Relaxed structures: amorphous SiO2/HfO2 with an oxide layer of 75% V and 25% Ra

Each slab has the added oxide between SiO2 below and HfO2 above. Learned potentials melted, quenched and relaxed it. DFT then relaxed only its middle, for up to 12 steps.

A slab (Hf24O113Ra2Si24V6), relaxed in r2SCAN:
169
Lattice="10.5 0 0 0 10.5 0 0 0 30" pbc="T T F"
O 9.397 2.346 5.192
O 0.727 4.237 5.226
O 8.346 4.826 5.199
Si 9.644 3.925 5.594
O 1.41 1.772 5.662
O 10.32 10.194 5.683
O 6.551 6.678 5.806
O 3.377 3.662 5.869
Si 10.37 1.303 5.978
Si 1.814 3.294 6.072
O 2.364 9.515 6.187
Si 7.235 5.285 6.316
O 4.699 8.564 6.411
O 6.019 4.172 6.461
Si 0.819 9.331 6.638
O 4.219 6.012 6.731
Si 5.361 7.169 6.798
Si 4.443 4.417 6.853
O 0.429 7.787 6.966
O 9.6 4.135 7.181
Si 3.451 9.07 7.315
O 9.992 1.498 7.56
O 1.483 3.366 7.67
O 7.773 5.666 7.825
O 0.869 9.965 8.138
O 2.749 7.837 8.153
Si 0.24 4.218 8.299
Si 1.226 7.245 8.315
O 5.928 7.349 8.325
O 4.053 10.207 8.318
O 4.112 3.984 8.378
O 0.948 5.666 8.411
Si 10.428 0.563 8.813
Si 6.884 6.28 9.032
O 6.534 0.443 9.101
O 9.118 10.396 9.486
Si 5.118 10.261 9.585
O 10.1 3.822 9.694
O 5.883 5.242 9.769
O 0.657 7.783 9.752
O 0.838 1.311 9.913
Si 4.479 4.445 9.883
Si 7.795 0.586 10.134
O 7.853 6.902 10.182
O 5.495 8.868 10.378
O 8.23 2.105 10.46
O 3.303 5.307 10.599
O 4.567 0.666 10.794
O 4.687 3.179 10.828
Si 9.104 3.387 10.886
O 1.994 9.665 11.025
Si 1.53 0.703 11.239
O 8.022 4.541 11.174
Si 1.15 8.273 11.211
O 7.311 10.353 11.493
Si 7.786 6.066 11.587
Si 4.214 1.932 11.716
O 2.598 1.753 11.826
O 2.054 7.15 11.908
V 6.332 8.923 11.99
Si 2.745 5.715 12.079
O 10.058 3.177 12.153
O 6.354 6.742 12.194
O 10.421 8.533 12.246
O 0.356 0.586 12.363
O 1.711 4.626 12.7
O 8.901 6.364 12.709
O 6.087 4.404 13.01
O 5.216 9.402 12.969
O 3.962 5.936 13.12
O 4.819 2.137 13.209
Si 0.474 3.781 13.346
O 7.748 8.662 13.262
Si 5.543 5.88 13.41
V 9.24 7.937 13.44
O 7.362 2.169 13.766
Si 5.999 3.056 13.926
V 0.555 0.749 14.062
O 1.02 2.414 14.147
O 10.081 4.54 14.408
O 9.518 0.253 14.601
O 1.693 10.182 14.673
O 6.005 6.34 14.843
O 9.601 7.84 15.028
V 8.006 1.171 15.092
O 5.903 3.591 15.444
O 6.869 0.238 15.733
O 8.617 2.196 16.236
O 3.529 8.652 16.233
Hf 9.694 4.022 16.327
V 2.037 9.265 16.324
Hf 6.431 5.299 16.546
O 0.95 8.074 16.77
O 0.787 3.353 16.871
O 7.772 7.132 16.914
O 9.989 5.911 16.979
V 9.351 7.658 17.142
O 2.08 0.001 17.5
O 7.951 4.457 17.605
O 4.909 5.364 17.648
O 9.147 9.299 17.735
Ra 2.013 5.492 17.831
Ra 5.065 0.077 17.898
O 7.205 1.458 19.047
O 3.246 2.036 19.037
O 9.754 7.201 18.986
O 3.628 7.328 19.138
O 10.346 1.236 19.323
Hf 8.774 5.351 19.312
Hf 8.557 0.038 19.392
O 6.811 9.323 19.441
Hf 1.884 0.594 19.461
O 6.909 6.355 19.459
O 0.054 4.357 19.565
Hf 4.887 5.775 19.648
O 3.554 10.075 20.094
O 5.533 3.911 20.24
O 3.199 4.779 20.188
O 1.22 9.276 20.225
O 8.376 3.893 20.627
Hf 6.87 2.508 20.717
Hf 10.214 2.758 20.697
Hf 3.647 2.945 20.719
Hf 7.104 7.923 20.752
Hf 10.413 7.908 20.807
Hf 3.152 8.279 20.751
O 8.851 9.223 20.886
O 1.665 1.903 21.161
O 5.138 7.162 21.242
O 8.641 1.424 21.253
O 5.155 1.598 21.315
O 8.736 6.641 21.258
O 1.624 6.935 21.302
O 3.409 2.8 22.901
O 6.909 2.801 22.902
O 10.403 2.804 22.904
O 3.408 8.051 22.914
O 6.909 8.053 22.915
O 10.401 8.055 22.916
O 3.41 0.273 23.099
O 6.911 0.273 23.102
O 10.409 0.275 23.102
O 3.411 5.526 23.105
O 6.912 5.526 23.107
O 10.411 5.528 23.109
Hf 1.66 1.389 23.385
Hf 5.162 1.388 23.385
Hf 8.659 1.391 23.387
Hf 1.66 6.641 23.399
Hf 5.162 6.64 23.398
Hf 8.66 6.644 23.402
Hf 3.411 4.051 24.488
Hf 6.911 4.05 24.49
Hf 10.411 4.052 24.491
Hf 3.41 9.306 24.494
Hf 6.91 9.306 24.497
Hf 10.409 9.308 24.497
O 1.659 2.758 24.856
O 5.16 2.757 24.857
O 8.659 2.758 24.862
O 1.664 5.199 24.922
O 5.161 5.197 24.921
O 8.662 5.199 24.923
O 1.657 8.012 24.869
O 5.159 8.011 24.87
O 8.657 8.012 24.877
O 1.661 10.454 24.916
O 5.159 10.453 24.917
O 8.66 10.455 24.919

A slab (Hf24O113Ra2Si24V6), relaxed in r2SCAN:
169
Lattice="10.5 0 0 0 10.5 0 0 0 30" pbc="T T F"
O 9.19 0.723 5.233
O 6.332 1.3 5.212
O 3.861 0.31 5.376
O 1.359 10.039 5.459
O 3.289 8.157 5.639
O 3.444 5.372 5.792
Si 7.74 1.018 5.986
Si 2.856 9.693 6.021
Si 10.483 0.13 6.104
Si 4.929 1.329 6.066
O 4.402 2.863 6.146
Si 3.821 6.833 6.418
O 5.456 6.79 6.435
Si 3.469 4.04 6.741
O 7.414 4.981 6.705
O 1.947 3.514 6.791
O 8.003 7.577 6.801
O 7.447 10.14 6.768
O 9.841 3.925 6.939
O 0.426 1.409 6.974
O 7.867 2.301 6.973
O 9.927 9.384 6.977
Si 6.879 6.454 7.13
Si 0.567 2.962 7.365
Si 8.284 3.799 7.401
Si 8.409 9.022 7.406
O 5.157 0.792 7.599
O 3.045 9.826 7.652
O 3.082 6.84 7.896
O 3.98 4.497 8.246
O 5.314 8.679 8.42
Si 4.472 10.071 8.425
O 6.716 6.516 8.749
O 0.556 2.949 8.983
O 8.104 3.951 8.993
O 8.279 9.181 8.998
Si 3.478 5.771 9.09
Si 5.722 7.568 9.537
O 9.74 0.828 9.702
O 4.515 6.603 9.981
O 4.348 10.369 10.035
O 9.376 5.989 10.087
Si 9.066 9.941 10.201
Si 10.456 2.187 10.265
O 2.662 5.011 10.271
Si 8.647 4.552 10.387
O 10.093 8.739 10.603
O 5.943 8.429 10.897
O 9.582 3.354 10.996
Si 9.904 7.188 11.061
O 0.967 1.645 11.393
Si 4.861 9.584 11.412
O 8.112 10.417 11.413
O 7.487 4.802 11.482
O 0.862 6.694 11.511
O 4.985 4.291 11.634
Si 3.416 4.628 11.678
O 6.792 2.321 11.817
Si 6.416 3.846 12.246
O 8.799 7.267 12.241
Si 7.137 0.829 12.348
O 2.71 3.331 12.272
O 3.594 9.03 12.256
O 5.729 0.04 12.396
Si 1.878 2.037 12.665
O 3.106 5.859 12.684
Si 1.637 6.478 12.897
O 2.836 0.844 13.098
V 2.419 9.628 13.564
O 1.666 7.832 13.722
O 0.638 10.168 13.688
O 7.925 0.999 13.769
O 0.763 5.38 13.794
V 8.031 7.308 13.801
O 6.447 4.005 13.879
O 6.385 7.005 13.854
O 0.991 2.502 13.986
O 9.024 3.445 13.996
V 0.056 3.905 14.463
O 8.552 8.775 14.599
O 8.519 5.995 14.686
Hf 9.577 10.427 14.789
O 3.007 9.562 15.041
V 7.725 2.541 15.217
Hf 6.465 5.499 15.386
O 6.088 1.945 15.669
O 4.458 6.226 15.719
O 8.85 1.589 15.969
O 0.091 4.044 16.128
O 7.844 3.933 16.239
Ra 1.362 7.37 16.296
O 10.414 9.85 16.499
O 6.979 7.012 16.602
O 5.654 4.646 17.209
V 5.373 1.513 17.264
O 2.666 4.966 17.275
V 4.222 5.725 17.316
O 9.36 6.191 17.375
O 4.961 10.477 17.388
Si 8.094 7.154 17.71
Hf 9.525 4.24 17.965
O 4.162 2.453 18.23
O 8.362 8.712 18.178
O 6.694 1.833 18.317
O 4.126 7.114 18.392
Hf 10.125 9.889 18.466
O 9.354 1.329 18.741
O 0.66 3.192 18.67
O 0.562 8.065 18.821
Hf 2.544 3.75 19.051
O 7.877 4.024 19.099
O 4.266 4.79 19.244
O 7.459 6.727 19.179
Hf 5.897 3.652 19.267
O 1.229 0.192 19.377
O 9.951 5.263 19.748
O 6.495 10.248 19.982
O 2.15 5.404 20.11
Ra 3.84 10.306 20.103
Hf 7.794 1.266 20.164
Hf 0.453 1.766 20.227
Hf 7.576 8.66 20.187
Hf 0.727 6.827 20.329
Hf 4.22 6.464 20.406
O 9.038 10.066 20.44
Hf 8.079 5.498 20.644
O 2.302 2.538 20.695
O 6.09 5.133 20.706
O 6.088 2.411 20.805
O 9.231 7.415 20.947
O 2.568 7.767 20.893
O 5.741 7.834 20.891
O 9.261 2.568 20.976
O 0.641 1.203 22.511
O 4.137 1.204 22.512
O 7.64 1.203 22.512
O 0.641 6.454 22.515
O 4.138 6.453 22.516
O 7.637 6.455 22.516
O 0.638 3.724 22.704
O 4.139 3.725 22.708
O 7.639 3.725 22.706
O 0.639 8.974 22.706
O 4.142 8.977 22.705
O 7.638 8.975 22.709
Hf 2.388 2.607 22.996
Hf 5.888 2.608 22.997
Hf 9.389 2.607 22.996
Hf 2.39 7.857 22.999
Hf 5.888 7.856 23.002
Hf 9.389 7.857 23
Hf 0.639 5.19 24.094
Hf 4.138 5.191 24.097
Hf 7.639 5.191 24.095
Hf 0.64 10.442 24.092
Hf 4.14 10.442 24.094
Hf 7.64 10.44 24.095
O 2.388 1.231 24.469
O 5.89 1.225 24.464
O 9.389 1.227 24.465
O 2.386 4.04 24.523
O 5.89 4.036 24.526
O 9.389 4.037 24.523
O 2.389 6.481 24.472
O 5.886 6.476 24.471
O 9.389 6.478 24.469
O 2.39 9.291 24.522
O 5.888 9.285 24.53
O 9.39 9.287 24.527

A slab (Hf24O113Ra2Si24V6), relaxed in r2SCAN:
169
Lattice="10.5 0 0 0 10.5 0 0 0 30" pbc="T T F"
O 3.067 4.83 5.237
O 4.667 7.1 5.305
O 5.625 4.54 5.357
O 2.52 8.545 5.432
O 5.421 1.825 5.618
O 1.335 2.779 5.647
O 4.965 9.688 5.75
O 0.708 10.421 5.69
Si 4.436 5.567 5.751
O 0.04 7.7 5.767
O 9.241 5.176 5.878
Si 4.02 8.399 6.042
O 3.071 0.876 6.138
O 7.597 3.036 6.116
Si 1.106 8.886 6.15
Si 5.995 3.208 6.222
Si 1.522 1.25 6.253
Si 2.011 4.146 6.279
Si 4.64 0.647 6.384
Si 10.241 6.297 6.545
O 1.077 5.396 6.733
Si 8.636 4.002 6.847
O 4.352 5.691 7.372
O 9.753 3.099 7.588
O 2.792 3.655 7.632
O 5.402 3.393 7.746
O 3.855 8.33 7.671
O 1.115 1.322 7.798
O 1.316 8.785 7.776
O 5.012 0.699 7.968
O 7.817 4.798 8.003
O 9.558 6.74 7.964
Si 4.153 4.334 8.231
Si 10.461 2.067 8.606
Si 2.661 8.774 8.694
Si 8.626 5.834 8.933
O 2.963 10.232 9.298
Si 4.32 0.596 9.431
O 9.362 1.17 9.374
O 7.498 6.776 9.582
O 0.694 3.036 9.699
O 4.239 4.694 9.777
O 2.685 7.764 9.951
O 9.421 4.994 10.092
O 3.834 1.944 10.241
O 5.391 10.387 10.404
O 5.285 7.806 10.699
Si 10.315 3.828 10.802
Si 8.81 1.262 10.916
Si 6.696 7.015 10.957
O 7.221 1.552 11.067
Si 3.746 7.669 11.178
Si 4.605 5.024 11.315
O 6.138 5.552 11.508
O 9.489 2.629 11.551
O 9.07 10.297 11.555
Si 6.115 0.539 11.704
O 0.827 4.605 11.823
O 3.596 6.189 11.833
Si 3.813 2.209 11.858
O 7.735 7.824 11.876
O 4.227 3.734 12.191
O 3.353 8.74 12.339
O 4.972 1.319 12.535
O 2.397 1.857 12.587
Si 8.233 9.245 12.562
O 6.781 10.011 12.722
O 1.069 7.495 12.794
V 0.678 5.772 13.134
Si 2.137 8.577 13.395
O 9.684 5.717 13.6
O 1.575 10.069 13.731
O 9.065 9.033 13.853
Si 2.014 1.128 13.988
O 1.717 5.314 14.555
O 0.685 1.786 14.713
O 2.578 7.94 14.837
O 3.299 1.224 14.977
V 1.781 6.645 15.76
O 0.271 7.097 16.023
Ra 10.079 9.625 15.972
V 0.044 2.66 16.185
O 9.18 3.803 16.175
O 7.505 8.6 16.22
O 3.987 9.381 16.506
V 3.801 0.451 16.576
Ra 3.954 3.883 16.664
O 6.649 4.234 16.664
O 1.275 3.424 16.872
O 5.232 1.273 17.233
O 9.84 1.51 17.213
O 8.672 6.164 17.329
O 2.476 6.259 17.258
V 7.342 7.415 17.282
O 2.377 0.876 17.449
V 8.045 4.341 17.428
O 5.791 6.745 17.396
O 8.087 3.031 18.627
O 7.599 8.002 18.932
O 3.87 2.501 19.148
O 0.456 7.747 19.085
O 7.483 0.324 19.201
O 4.014 5.166 19.178
O 7.426 5.337 19.228
O 0.41 10.483 19.219
Hf 5.559 1.187 19.287
O 0.564 2.496 19.291
O 0.422 5.248 19.25
O 3.908 7.678 19.255
O 3.983 10.439 19.305
Hf 9.355 1.366 19.398
Hf 2.176 6.552 19.428
Hf 2.194 1.265 19.505
Hf 5.558 6.527 19.502
Hf 9.33 6.558 19.496
O 5.905 2.772 20.556
Hf 3.986 3.849 20.711
Hf 0.53 3.88 20.744
Hf 7.537 3.946 20.731
Hf 0.448 9.135 20.703
Hf 7.483 9.339 20.693
O 5.826 8.044 20.839
Hf 3.95 9.081 20.752
O 9.177 2.752 20.931
O 2.152 7.99 20.941
O 9.158 8.037 20.891
O 2.272 2.755 21.047
O 5.742 0.059 21.147
O 9.214 0.073 21.145
O 2.258 5.291 21.109
O 2.198 0.012 21.162
O 5.709 5.272 21.181
O 9.212 5.326 21.16
O 0.478 4.159 22.833
O 3.975 4.157 22.835
O 7.475 4.158 22.833
O 0.477 9.409 22.831
O 3.976 9.408 22.833
O 7.477 9.409 22.83
O 0.478 1.436 23.026
O 3.978 1.435 23.027
O 7.477 1.435 23.026
O 0.478 6.686 23.027
O 3.977 6.684 23.03
O 7.478 6.685 23.026
Hf 2.227 0.323 23.317
Hf 5.727 0.322 23.315
Hf 9.228 0.323 23.315
Hf 2.226 5.572 23.319
Hf 5.727 5.571 23.318
Hf 9.228 5.572 23.317
Hf 0.478 2.907 24.416
Hf 3.978 2.907 24.417
Hf 7.477 2.907 24.416
Hf 0.478 8.159 24.416
Hf 3.978 8.158 24.417
Hf 7.478 8.158 24.414
O 2.228 1.76 24.841
O 5.727 1.762 24.841
O 9.227 1.76 24.84
O 2.224 4.202 24.793
O 5.727 4.203 24.792
O 9.227 4.201 24.789
O 2.227 7.011 24.842
O 5.729 7.013 24.84
O 9.227 7.011 24.841
O 2.225 9.453 24.79
O 5.728 9.453 24.789
O 9.226 9.452 24.787

A slab (Hf24O113Ra2Si24V6), relaxed in r2SCAN:
169
Lattice="10.5 0 0 0 10.5 0 0 0 30" pbc="T T F"
O 4.816 9.271 5.221
O 5.303 1.534 5.348
O 2.946 6.941 5.445
O 7.318 10.379 5.433
O 1.127 8.597 5.536
O 5.71 4.229 5.649
Si 5.718 0.02 5.795
O 1.994 0.681 5.865
O 5.503 6.865 5.929
Si 4.252 7.87 5.937
O 0.053 6.23 6.012
O 7.854 5.862 6.147
Si 1.434 7.113 6.13
O 9.991 10.393 6.139
Si 5.011 2.874 6.23
O 3.381 3.003 6.196
O 0.699 2.908 6.305
Si 8.499 0.38 6.445
O 8.59 2.023 6.422
Si 6.28 5.552 6.436
Si 1.025 9.971 6.364
Si 2.096 2.129 6.621
Si 9.253 5.872 6.98
Si 9.8 2.844 7.152
O 5.594 0.103 7.418
O 3.852 8.416 7.404
O 9.397 4.352 7.518
O 1.685 7.072 7.75
O 5.571 2.79 7.774
O 1.512 9.627 7.894
O 8.112 10.235 7.888
O 6.005 5.307 8.037
O 2.183 1.842 8.226
O 9.069 6.907 8.243
Si 2.499 8.381 8.286
O 10.091 1.973 8.489
Si 6.66 10.375 8.6
Si 5.738 3.947 8.913
O 6.346 8.919 9.231
Si 0.97 1.974 9.336
O 4.336 4.095 9.71
O 6.793 0.897 9.836
Si 9.374 7.142 9.837
O 2.94 8.096 9.822
O 6.961 3.718 9.909
O 10.211 8.55 10.061
O 0.944 0.602 10.199
O 0.951 3.374 10.206
O 10.159 5.826 10.419
O 7.949 7.341 10.623
Si 6.634 8.295 10.69
Si 10.484 9.961 10.857
O 9.035 3.477 11.125
Si 10.409 4.335 11.064
Si 3.694 7.439 11.127
O 5.313 7.477 11.091
O 9.082 0.207 11.171
Si 7.494 0.488 11.258
Si 4.123 4.375 11.293
O 3.405 5.854 11.414
V 7.303 3.512 11.663
O 6.839 9.567 11.719
O 3.169 3.227 11.941
O 5.566 4.141 11.989
O 7.186 1.807 12.177
O 0.801 9.58 12.208
O 3.198 8.417 12.325
O 3.01 0.604 12.62
O 0.433 4.554 12.602
Si 2.289 9.649 12.817
O 7.76 4.514 12.963
Si 2.862 2.154 13.097
O 1.337 2.349 13.606
Si 0.529 3.726 14
O 3.972 2.462 14.303
O 2.132 9.447 14.428
O 9.57 3.565 14.74
O 7.468 6.5 14.73
O 0.764 6.949 14.791
Hf 7.633 4.413 14.934
O 6.652 2.517 15.236
O 1.323 4.29 15.314
V 5.035 2.881 15.619
O 5.591 4.619 15.672
O 6.653 9.156 15.731
V 7.232 7.556 16.028
V 2.234 9.84 16.09
O 1.844 0.975 16.211
V 1.386 6.984 16.25
O 3.121 6.65 16.329
O 3.812 9.505 16.566
O 8.544 4.907 16.671
O 4.759 1.475 16.813
Hf 0.008 4.141 16.836
O 3.849 3.625 16.945
O 1.159 8.718 16.88
O 6.089 6.76 17.091
O 8.501 7.543 17.113
Hf 5.673 10.197 17.133
O 9.398 2.382 17.213
O 0.489 6.019 17.343
Hf 4.363 5.501 17.366
O 7.385 0.69 17.692
Hf 2.797 1.967 17.768
V 8.116 2.127 18.238
O 1.383 3.334 18.174
Hf 7.668 5.74 18.338
O 7.175 3.546 18.462
O 2.277 0.281 18.765
O 3.036 5.462 18.903
O 5.582 9.585 18.95
O 5.74 5.351 19.069
Ra 9.649 9.5 19.162
O 9.478 4.672 19.305
O 8.91 1.736 19.739
O 3.425 2.438 19.664
O 8.172 7.011 19.745
Hf 2.389 4.072 20.139
O 6.079 1.991 20.186
O 0.516 7.466 20.154
Ra 3.058 7.74 20.434
Hf 5.968 3.893 20.488
Hf 5.996 0.12 20.652
Hf 2.305 0.785 20.71
Hf 9.72 6.28 20.708
O 1.015 2.392 20.773
Hf 9.691 3.196 20.816
O 7.82 4.327 21.231
O 4.153 4.476 21.197
O 0.655 4.784 21.209
O 7.692 9.935 21.202
O 0.944 10.016 21.193
O 4.082 10.181 21.213
O 2.496 0.886 22.836
O 5.992 0.883 22.837
O 9.496 0.882 22.842
O 2.498 6.136 22.844
O 5.993 6.133 22.847
O 9.493 6.132 22.846
O 2.49 3.609 23.038
O 5.992 3.608 23.038
O 9.496 3.605 23.037
O 2.492 8.861 23.041
O 5.994 8.855 23.037
O 9.493 8.856 23.033
Hf 0.743 4.721 23.331
Hf 4.242 4.723 23.331
Hf 7.745 4.722 23.329
Hf 0.742 9.972 23.323
Hf 4.245 9.97 23.324
Hf 7.743 9.971 23.323
Hf 2.493 2.133 24.423
Hf 5.991 2.135 24.421
Hf 9.494 2.136 24.424
Hf 2.493 7.386 24.428
Hf 5.994 7.384 24.428
Hf 9.494 7.388 24.425
O 0.751 0.84 24.796
O 4.245 0.84 24.796
O 7.736 0.843 24.794
O 7.745 3.282 24.849
O 0.749 6.093 24.8
O 4.244 6.089 24.806
O 7.745 6.092 24.802
O 4.245 8.53 24.849
O 7.744 8.534 24.849
O 0.741 3.28 24.856
O 4.239 3.28 24.852
O 0.739 8.533 24.85

A slab (Hf24O113Ra2Si24V6), relaxed in r2SCAN:
169
Lattice="10.5 0 0 0 10.5 0 0 0 30" pbc="T T F"
O 3.835 1.949 5.241
O 5.42 7.312 5.24
O 4.566 9.791 5.323
O 7.179 9.641 5.401
O 4.214 4.76 5.488
O 2.009 0.063 5.674
O 0.617 8.298 5.731
O 9.753 10.49 5.733
O 2.869 7.014 5.779
Si 5.799 8.831 5.806
Si 3.579 0.453 5.884
O 0.619 5.64 5.867
Si 4.319 6.324 5.983
O 7.817 1.751 6.09
Si 3.627 3.347 6.087
Si 8.202 0.136 6.213
Si 0.658 9.84 6.229
O 2.006 3.444 6.265
Si 1.352 7.005 6.327
O 9.778 3.491 6.375
Si 0.667 4.243 6.697
Si 8.435 2.931 7.075
O 5.976 8.555 7.399
O 3.978 0.544 7.462
O 4.425 3.103 7.483
O 7.401 4.099 7.598
O 4.625 6.351 7.586
O 0.725 9.852 7.838
O 8.092 10.269 7.808
O 1.272 7.04 7.961
Si 4.677 1.736 8.321
O 0.771 4.534 8.296
O 8.822 2.155 8.442
Si 5.634 7.336 8.412
O 9.383 6.146 8.538
O 6.238 1.427 8.645
Si 8.008 5.255 8.737
Si 7.788 0.97 8.856
Si 0.484 5.986 8.89
O 6.863 6.361 8.862
Si 0.989 9.724 9.39
O 2.461 9.092 9.516
O 3.801 1.732 9.688
O 4.898 7.996 9.708
O 0.758 0.73 9.925
O 8.359 4.546 10.137
O 1.248 5.953 10.31
O 10.478 8.79 10.251
O 8.013 0.59 10.389
Si 3.63 8.622 10.52
O 10.306 2.982 11.034
Si 3.666 1.14 11.192
Si 0.584 1.567 11.29
O 3.974 10.032 11.275
Si 8.904 3.75 11.421
O 3.068 7.437 11.498
Si 2.264 6.021 11.576
O 9.558 6.867 11.728
Si 9.898 8.44 11.722
O 2.172 1.604 11.793
O 7.547 2.941 11.784
O 3.355 4.79 11.798
Si 8.404 0.288 11.936
O 4.927 1.878 11.926
O 8.498 9.188 12.018
O 9.938 0.829 12.232
Si 6.375 2.18 12.614
O 9.314 4.591 12.76
O 1.259 5.836 12.842
O 7.206 0.808 12.935
Si 10.136 5.976 12.954
O 0.451 8.663 12.96
V 4.422 4.423 13.208
O 5.186 5.772 13.425
O 5.819 3.266 13.703
O 3.427 0.061 14.021
O 9.861 6.693 14.385
O 3.404 4.262 14.631
V 10.435 8.499 14.722
O 9.117 9.338 14.764
O 0.833 3.386 15.352
O 1.344 9.751 15.411
V 2.974 0.028 15.528
O 4.578 7.146 15.524
V 2.365 3.382 15.85
O 3.031 1.792 15.937
O 4.331 9.724 16.345
O 0.138 7.994 16.504
Ra 5.556 4.755 16.56
Ra 9.967 5.291 16.803
V 4.611 8.036 16.858
O 9.886 0.098 17.282
V 0.595 9.585 17.316
O 7.804 4.025 17.416
O 2.477 4.154 17.372
O 6.105 7.485 17.645
O 3.143 7.559 17.65
O 2.087 10.496 17.711
O 0.568 8.87 19.034
O 3.485 2.277 19.245
O 6.066 5.36 19.225
O 0.831 5.64 19.204
O 8.595 5.957 19.19
O 8.756 2.049 19.266
O 6.251 2.178 19.264
Hf 7.59 3.845 19.324
O 8.452 9.136 19.294
O 5.977 9.527 19.277
O 1.008 2.279 19.377
Hf 2.067 7.383 19.377
Hf 7.258 7.486 19.41
Hf 2.311 0.641 19.626
Hf 7.508 0.469 19.668
Hf 2.263 3.972 19.662
O 3.332 5.921 19.849
O 3.127 8.965 20.02
Hf 4.921 2.247 20.787
Hf 10.089 2.18 20.8
Hf 9.991 5.769 20.795
Hf 9.947 9.106 20.822
O 9.021 3.983 20.855
Hf 4.993 5.478 20.871
Hf 4.864 9.391 20.866
O 8.943 0.385 21.12
O 3.762 0.596 21.084
O 3.726 3.876 21.111
O 5.926 7.441 21.071
O 0.971 0.374 21.174
O 0.966 7.444 21.223
O 8.821 7.46 21.165
O 6.282 0.504 21.326
O 6.285 3.889 21.315
O 1.013 3.992 21.291
O 5.09 2.203 22.949
O 5.093 5.693 22.95
O 5.092 9.191 22.942
O 10.341 9.196 22.945
O 10.344 2.187 22.951
O 10.348 5.69 22.952
O 2.369 2.197 23.149
O 7.618 2.197 23.144
O 2.372 5.694 23.145
O 7.623 5.691 23.139
O 2.369 9.196 23.137
O 7.615 9.192 23.149
Hf 1.253 0.445 23.431
Hf 6.506 0.445 23.431
Hf 1.256 3.945 23.437
Hf 6.502 3.946 23.434
Hf 1.256 7.446 23.429
Hf 6.505 7.44 23.431
Hf 3.839 2.197 24.535
Hf 9.09 2.192 24.533
Hf 3.841 5.696 24.535
Hf 9.089 5.691 24.532
Hf 3.839 9.195 24.526
Hf 9.092 9.192 24.53
O 5.132 0.447 24.898
O 10.383 0.44 24.905
O 5.133 3.948 24.909
O 10.382 3.941 24.907
O 5.133 7.446 24.902
O 10.383 7.447 24.899
O 2.692 0.443 24.956
O 7.943 0.446 24.958
O 2.692 3.948 24.966
O 7.941 3.945 24.961
O 2.692 7.449 24.956
O 7.943 7.438 24.958
